Relaxed surfaces of BaIn (Cmcm)

Miller indices refer to the conventional cell with roughly a = 4.9 Å, b = 12.6 Å, c = 5.0 Å. A slab's termination, or an adsorbate's site, needn't be the most stable one. Unless it was free, the lattice is the bulk crystal's, which may come from another functional.

A (010) slab (8 Ba and 8 In atoms), relaxed in r2SCAN+rVV10:
16
Lattice="5.0125 0 0 0 9.5998 0 0 0 26.4185" pbc="T T F"
Ba 3.759 4.791 7.89
Ba 3.759 9.59 7.89
In 1.253 2.385 8.936
In 1.253 7.184 8.936
In 3.759 2.397 10.727
In 3.759 7.197 10.727
Ba 1.253 4.785 11.766
Ba 1.253 9.585 11.766
Ba 3.759 2.374 14.652
Ba 3.759 7.174 14.652
In 1.253 4.761 15.692
In 1.253 9.561 15.692
In 3.759 4.774 17.483
In 3.759 9.574 17.483
Ba 1.253 2.368 18.528
Ba 1.253 7.168 18.528

A (150) slab (12 Ba and 12 In atoms, net moment 0.2 μB), relaxed in r2SCAN+rVV10 with the first 8 atoms held:
24
Lattice="5.0125 0 0 0 13.8061 0 0 0 29.124" pbc="T T F"
In 1.253 7.96 12.597
Ba 3.759 10.571 12.88
Ba 1.253 4.483 13.895
In 3.759 7.093 14.179
In 1.253 12.146 14.945
Ba 3.759 0.951 15.229
Ba 1.253 8.669 16.244
In 3.759 11.28 16.527
Ba 3.759 2.69 7.907
In 1.253 0.619 8.755
Ba 1.253 10.887 9.36
In 3.759 13.371 9.993
In 1.253 3.632 10.147
Ba 3.759 6.354 10.568
In 3.759 2.749 11.582
Ba 1.253 0.527 12.212
Ba 3.759 4.907 16.912
In 1.253 2.685 17.542
Ba 1.253 12.886 18.556
In 3.759 1.802 18.977
In 1.253 5.869 19.131
Ba 3.759 8.353 19.764
In 3.759 4.815 20.369
Ba 1.253 2.743 21.217
